Relaxed structures: In0.625Al0.25Ga0.125As/In0.25Al0.75As0.875Sb0.125 on InP(001)

Each layer is strained to the substrate's lattice, and an alloy is one quasirandom cell.

A superlattice of the two layers (Al25As45Ga4In19Sb3), relaxed in r2SCAN:
96
Lattice="8.3226 0 0 0 8.3226 0 0 0 35.1968" pbc="T T T"
In 0.007 0.013 0.68
Al 0.007 4.148 0.688
In 4.174 0.116 0.776
Ga 4.169 4.078 0.803
As 2.058 4.189 2.125
As 6.278 4.132 2.163
As 6.278 0.022 2.319
As 2.063 8.27 2.283
Al 6.269 2.106 3.646
Ga 2.082 6.2 3.594
Al 6.249 6.211 3.584
In 2.053 2.109 3.739
As 4.173 6.225 4.956
As 8.318 6.224 4.966
As 4.295 2.083 5.106
As 8.184 2.084 5.162
In 4.207 4.201 6.628
In 8.281 4.214 6.65
In 4.205 8.271 6.636
In 8.281 8.259 6.656
As 2.087 4.164 8.146
As 2.086 8.32 8.19
As 6.238 4.277 8.273
As 6.238 8.208 8.317
In 2.08 2.108 9.756
In 6.244 2.107 9.759
In 2.08 6.216 9.755
Al 6.242 6.213 9.756
As 8.208 6.144 11.228
As 4.272 6.159 11.219
As 4.162 2.165 11.35
As 0 2.172 11.359
Ga 4.201 4.21 12.726
Al 8.283 4.204 12.749
In 4.207 8.277 12.776
In 8.273 8.276 12.773
As 2.094 4.297 14.055
As 6.225 4.176 14.2
As 2.078 8.19 14.272
As 6.24 8.316 14.427
In 2.106 2.139 15.564
Al 6.212 2.139 15.661
Ga 2.095 6.181 15.669
Al 6.224 6.189 15.694
As 8.256 2.207 17.016
As 0.004 6.12 17.039
As 4.219 2.098 17.123
As 4.154 6.218 17.108
In 0.008 0.026 18.47
Al 4.151 0.008 18.478
Al 0.013 4.133 18.506
Al 4.145 4.15 18.498
As 6.234 4.052 19.816
As 6.137 0.104 19.917
As 2.086 4.135 19.92
As 2.18 0.022 19.981
Al 6.199 2.116 21.347
Al 2.048 6.229 21.291
In 6.263 6.203 21.293
Al 2.122 2.091 21.384
As 8.305 2.102 22.655
As 0.089 6.222 22.743
As 4.183 2.12 22.854
Sb 4.079 6.222 22.959
In 8.252 0.024 24.254
Al 4.256 0.131 24.341
In 0.015 4.137 24.338
Al 4.161 4.047 24.428
Sb 2.152 0.019 25.894
As 6.17 0.017 25.883
As 2.177 4.132 25.884
As 6.156 4.144 25.866
Al 6.188 6.227 27.25
Al 6.202 2.094 27.265
Al 2.124 6.13 27.335
Al 2.106 2.185 27.351
As 8.305 2.19 28.572
As 8.297 6.139 28.603
As 4.162 2.088 28.73
As 4.178 6.237 28.758
In 0.018 0.034 30.067
Al 4.142 0.021 30.14
Al 4.164 4.146 30.117
Al 8.307 4.131 30.053
As 6.26 4.041 31.42
As 6.165 0.129 31.546
As 2.05 4.143 31.467
As 2.152 0.02 31.632
Al 1.997 6.191 32.889
In 6.323 6.205 32.883
Al 2.084 2.14 32.979
Al 6.235 2.138 32.989
As 0.002 2.184 34.359
As 4.159 2.207 34.385
As 0.094 6.14 34.428
Sb 4.085 6.15 34.454
